Relaxed crystal structures

Ag2MnSe3S (P63/mmc), relaxed in r2SCAN+rVV10:
{"group": "P6_3/mmc", "cell": {"a": 3.993, "c": 21.933}, "sites": [["Ag", "4f", "1/3", "2/3", 0.0742], ["Mn", "2b", 0, 0, 0.25], ["Se", "2a", 0, 0, 0], ["Se", "4e", 0, 0, 0.132], ["S", "2c", "1/3", "2/3", 0.25]]}

Ag2MnSe3S (P21), relaxed in r2SCAN+rVV10:
{"group": "P2_1", "cell": {"a": 6.73, "b": 7.706, "c": 5.872, "beta": 87.47}, "sites": [["Mn", "2a", 0.0004, 0, 0.7042], ["S", "2a", 0.0621, 0.674, 0.6381], ["Se", "2a", 0.9664, 0.4462, 0.8665], ["Se", "2a", 0.375, 0.117, 0.6167], ["Se", "2a", 0.6187, 0.9747, 0.849], ["Ag", "2a", 0.4123, 0.6898, 0.7929], ["Ag", "2a", 0.6095, 0.3779, 0.7382]]}

AgSe2 (Pnnm), no spin, relaxed in r2SCAN+rVV10:
{"group": "Pnnm", "cell": {"a": 5.254, "b": 6.551, "c": 4.018}, "sites": [["Ag", "2a", 0, 0, 0], ["Se", "4g", 0.1738, 0.3922, 0]]}

Ag2MnSe3S (Pmn21), relaxed in r2SCAN+rVV10:
{"group": "Pmn2_1", "cell": {"a": 4.021, "b": 14.829, "c": 5.326}, "sites": [["Mn", "2a", 0, 0.0756, 0], ["S", "2a", 0.5, 0.0493, 0.2191], ["Se", "2a", 0, 0.2173, 0.7789], ["Ag", "2a", 0.5, 0.1861, 0.481], ["Ag", "2a", 0, 0.3901, 0.9145], ["Se", "2a", 0.5, 0.3447, 0.2397], ["Se", "2a", 0.5, 0.4398, 0.5827]]}

Ag2MnSe3S (Pmn21), relaxed in r2SCAN+rVV10:
{"group": "Pmn2_1", "cell": {"a": 4.027, "b": 72.488, "c": 5.329}, "sites": [["Ag", "2a", 0, 0.0224, 0], ["Ag", "2a", 0, 0.1118, 0.001], ["Ag", "2a", 0, 0.2017, 0.0017], ["Ag", "2a", 0, 0.2892, 0.0203], ["Ag", "2a", 0, 0.3277, 0.8143], ["Ag", "2a", 0, 0.6494, 0.0747], ["Ag", "2a", 0, 0.6792, 0.7251], ["Ag", "2a", 0, 0.7537, 0.9896], ["Ag", "2a", 0, 0.8434, 0.0011], ["Ag", "2a", 0, 0.9328, 0.0003], ["Mn", "2a", 0, 0.3786, 0.0607], ["Mn", "2a", 0, 0.4322, 0.0688], ["Mn", "2a", 0, 0.4864, 0.0685], ["Mn", "2a", 0, 0.5406, 0.0683], ["Mn", "2a", 0, 0.5947, 0.0679], ["Se", "2a", 0, 0.0576, 0.1734], ["Se", "2a", 0, 0.0767, 0.8269], ["Se", "2a", 0, 0.1471, 0.1731], ["Se", "2a", 0, 0.1663, 0.8285], ["Se", "2a", 0, 0.2374, 0.1683], ["Se", "2a", 0, 0.2556, 0.8075], ["Se", "2a", 0, 0.3462, 0.2455], ["Se", "2a", 0, 0.697, 0.2159], ["Se", "2a", 0, 0.7155, 0.832], ["Se", "2a", 0, 0.7894, 0.1742], ["Se", "2a", 0, 0.8083, 0.827], ["Se", "2a", 0, 0.8785, 0.1744], ["Se", "2a", 0, 0.8976, 0.8277], ["Se", "2a", 0, 0.9681, 0.1732], ["Se", "2a", 0, 0.9872, 0.8269], ["S", "2a", 0, 0.4051, 0.3257], ["S", "2a", 0, 0.4593, 0.3245], ["S", "2a", 0, 0.5135, 0.3247], ["S", "2a", 0, 0.5677, 0.325], ["S", "2a", 0, 0.6213, 0.3235]]}

Ag2MnSe3S (Pc), relaxed in r2SCAN+rVV10:
{"group": "Pn", "cell": {"a": 4.001, "b": 59.814, "c": 6.515, "beta": 90.51}, "sites": [["Mn", "2a", 0.0001, 0.009, -0.0074], ["S", "2a", -0.0016, 0.0084, 0.3627], ["Mn", "2a", -0.0007, 0.0458, 0.4925], ["S", "2a", 0.0001, 0.0464, 0.8627], ["Mn", "2a", 0.502, 0.0638, -0.007], ["S", "2a", 0.4975, 0.0632, 0.3629], ["Mn", "2a", 0.4906, 0.1007, 0.494], ["S", "2a", 0.5006, 0.1013, 0.8641], ["Mn", "2a", 0, 0.118, 0], ["S", "2a", -0.0113, 0.1182, 0.3647], ["Se", "2a", 0.1467, 0.158, 0.9058], ["Ag", "2a", 0.089, 0.1557, 0.4986], ["Ag", "2a", 0.6789, 0.173, 0.1388], ["Ag", "2a", 0.8487, 0.1926, 0.7453], ["Ag", "2a", 0.3656, 0.2167, 0.9818], ["Se", "2a", 0.2256, 0.1948, 0.3381], ["Se", "2a", 0.4525, 0.2226, 0.5867], ["Ag", "2a", 0.8942, 0.2568, 0.4977], ["Se", "2a", 0.8707, 0.2429, 0.1061], ["Se", "2a", 0.8564, 0.2727, 0.8773], ["Ag", "2a", 0.3554, 0.3009, 0.99], ["Se", "2a", 0.3666, 0.2862, 0.3846], ["Se", "2a", 0.3565, 0.317, 0.5964], ["Ag", "2a", 0.8563, 0.3454, 0.4874], ["Se", "2a", 0.856, 0.3299, 0.0954], ["Se", "2a", 0.8527, 0.3606, 0.8806], ["Ag", "2a", 0.3544, 0.3896, 0.9877], ["Se", "2a", 0.3558, 0.3742, 0.3799], ["Se", "2a", 0.3569, 0.4048, 0.5962], ["Ag", "2a", 0.8552, 0.4338, 0.4888], ["Se", "2a", 0.8563, 0.4183, 0.0969], ["Se", "2a", 0.8561, 0.4489, 0.8809], ["Ag", "2a", 0.3576, 0.4779, 0.9877], ["Se", "2a", 0.3537, 0.4626, 0.38], ["Se", "2a", 0.3585, 0.4932, 0.5958]]}

Ag2MnSe3S (P21/m), relaxed in r2SCAN+rVV10:
{"group": "P2_1/m", "cell": {"a": 4.04, "b": 5.159, "c": 13.738, "beta": 91.36}, "sites": [["Ag", "2e", 0.0065, 0.25, 0.236], ["Ag", "2e", 0.6879, 0.25, 0.6766], ["Mn", "2e", 0.7582, 0.25, 0.9503], ["Se", "2e", 0.1683, 0.25, 0.8057], ["Se", "2e", 0.2083, 0.25, 0.5395], ["Se", "2e", 0.4621, 0.25, 0.3922], ["S", "2e", 0.2781, 0.25, 0.0574]]}

Ag2MnSe3S (P1), relaxed in r2SCAN+rVV10:
{"group": "P1", "cell": {"a": 4.019, "b": 79.922, "c": 5.31, "alpha": 88.73, "beta": 90.1, "gamma": 88.65}, "sites": [["Mn", "1a", 0, 0.002, 0], ["S", "1a", 0.5017, 0.9995, 0.2376], ["Mn", "1a", 0.4898, 0.0242, 0.4719], ["S", "1a", 0.9897, 0.0253, 0.7164], ["Mn", "1a", 0.9776, 0.0497, -0.0309], ["S", "1a", 0.4783, 0.0493, 0.2138], ["Mn", "1a", 0.4662, 0.0739, 0.4593], ["S", "1a", 0.9665, 0.0743, 0.7043], ["Mn", "1a", 0.9545, 0.0988, -0.0477], ["S", "1a", 0.455, 0.0987, 0.1972], ["Mn", "1a", 0.4429, 0.1233, 0.4443], ["S", "1a", 0.9433, 0.1235, 0.6891], ["Mn", "1a", 0.9312, 0.1481, -0.0642], ["S", "1a", 0.4318, 0.148, 0.1809], ["Mn", "1a", 0.4198, 0.1725, 0.4291], ["S", "1a", 0.9201, 0.1729, 0.6736], ["Mn", "1a", 0.9081, 0.1977, -0.0814], ["S", "1a", 0.4088, 0.1972, 0.1639], ["Mn", "1a", 0.3962, 0.2215, 0.4138], ["S", "1a", 0.8962, 0.2225, 0.6567], ["Mn", "1a", 0.8905, 0.2473, -0.0989], ["S", "1a", 0.3915, 0.2453, 0.1422], ["Se", "1a", 0.8293, 0.2775, 0.7303], ["Ag", "1a", 0.3114, 0.2657, 0.4632], ["Ag", "1a", 0.7881, 0.2867, 0.2051], ["Ag", "1a", 0.2909, 0.3022, 0.8354], ["Se", "1a", 0.2955, 0.3102, 0.3262], ["Ag", "1a", 0.7617, 0.3255, 0.5629], ["Ag", "1a", 0.54, 0.3342, 1.0624], ["Se", "1a", 0.9891, 0.3499, 0.8118], ["Ag", "1a", 0.7629, 0.3622, 0.3747], ["Ag", "1a", 0.5194, 0.372, 0.8913], ["Se", "1a", 0.2559, 0.386, 0.326], ["Ag", "1a", 0.7393, 0.4001, 0.6093], ["Se", "1a", 0.2293, 0.4028, 0.9391], ["Ag", "1a", 0.269, 0.4377, 1.0729], ["Se", "1a", 0.7712, 0.4299, 0.3968], ["Se", "1a", 0.764, 0.4463, 0.7546], ["Ag", "1a", 0.7482, 0.4786, 0.5727], ["Se", "1a", 0.252, 0.4703, 0.2476], ["Se", "1a", 0.2442, 0.4877, 0.8957], ["Ag", "1a", 0.2285, 0.5195, 1.0598], ["Se", "1a", 0.7329, 0.5107, 0.3895], ["Se", "1a", 0.7243, 0.5282, 0.7291], ["Ag", "1a", 0.7094, 0.5602, 0.5461], ["Se", "1a", 0.2135, 0.5514, 0.2225], ["Se", "1a", 0.2056, 0.5688, 0.8694], ["Ag", "1a", 0.1904, 0.6009, 1.0313], ["Se", "1a", 0.6947, 0.5921, 0.3609], ["Se", "1a", 0.6861, 0.6096, 0.702], ["Ag", "1a", 0.6708, 0.6416, 0.5174], ["Se", "1a", 0.1747, 0.6329, 0.194], ["Se", "1a", 0.1668, 0.6503, 0.8409], ["Ag", "1a", 0.1509, 0.6823, 1.0041], ["Se", "1a", 0.6552, 0.6736, 0.3335], ["Se", "1a", 0.6467, 0.6911, 0.6746], ["Ag", "1a", 0.6317, 0.723, 0.4905], ["Se", "1a", 0.1356, 0.7143, 0.1667], ["Se", "1a", 0.1278, 0.7317, 0.8143], ["Ag", "1a", 0.1125, 0.7638, 0.977], ["Se", "1a", 0.6168, 0.755, 0.3063], ["Se", "1a", 0.6083, 0.7724, 0.6477], ["Ag", "1a", 0.5933, 0.8044, 0.464], ["Se", "1a", 0.0972, 0.7957, 0.1404], ["Se", "1a", 0.0894, 0.8132, 0.7874], ["Ag", "1a", 0.0739, 0.8452, 0.9508], ["Se", "1a", 0.5781, 0.8365, 0.2796], ["Se", "1a", 0.5696, 0.8539, 0.6212], ["Ag", "1a", 0.5546, 0.8858, 0.4358], ["Se", "1a", 0.0584, 0.8772, 0.1118], ["Se", "1a", 0.0506, 0.8947, 0.7589], ["Ag", "1a", 0.0356, 0.9265, 0.9166], ["Se", "1a", 0.5398, 0.9177, 0.2509], ["Se", "1a", 0.5313, 0.9354, 0.5867], ["Ag", "1a", 0.5157, 0.9682, 0.4033], ["Se", "1a", 0.0204, 0.9579, 0.0878], ["Se", "1a", 0.0124, 0.9755, 0.7343]]}

Ag2MnSe3S (P3m1), relaxed in r2SCAN+rVV10:
{"group": "P3m1", "cell": {"a": 3.84, "c": 11.355}, "sites": [["Se", "1a", 0, 0, 0.1005], ["Ag", "1b", "1/3", "2/3", 0.2352], ["S", "1c", "2/3", "1/3", 0.374], ["Mn", "1a", 0, 0, 0.4863], ["Se", "1b", "1/3", "2/3", 0.6188], ["Ag", "1c", "2/3", "1/3", 0.7672], ["Se", "1a", 0, 0, 0.8994]]}

Ag2Se3 (R-3m), no spin, relaxed in r2SCAN+rVV10:
{"group": "R-3m", "cell": {"a": 4.014, "c": 24.162}, "sites": [["Se", "3a", 0, 0, 0], ["Ag", "6c", 0, 0, 0.2705], ["Se", "6c", 0, 0, 0.4523]]}

Ag2MnSe3S (P21/c), relaxed in r2SCAN+rVV10:
{"group": "P2_1/c", "cell": {"a": 28.067, "b": 6.857, "c": 6.065, "beta": 94.68}, "sites": [["Ag", "4e", 0.0154, 0.2348, 0.0069], ["Ag", "4e", 0.0621, 0.5592, 0.2576], ["Ag", "4e", 0.1544, 0.5221, 0.744], ["Ag", "4e", 0.4519, 0.584, 0.4988], ["Mn", "4e", 0.3283, 0.1251, 0.8683], ["Mn", "4e", 0.3281, 0.6241, 0.8812], ["Se", "4e", 0.0562, 0.5362, 0.7864], ["Se", "4e", 0.1457, 0.1136, 0.8473], ["Se", "4e", 0.1852, 0.6166, 0.1409], ["Se", "4e", 0.2764, 0.6224, 0.5285], ["Se", "4e", 0.3807, 0.1186, 0.2199], ["Se", "4e", 0.4916, 0.1205, 0.6276], ["S", "4e", 0.2837, 0.1292, 0.5207], ["S", "4e", 0.3743, 0.6294, 0.2354]]}
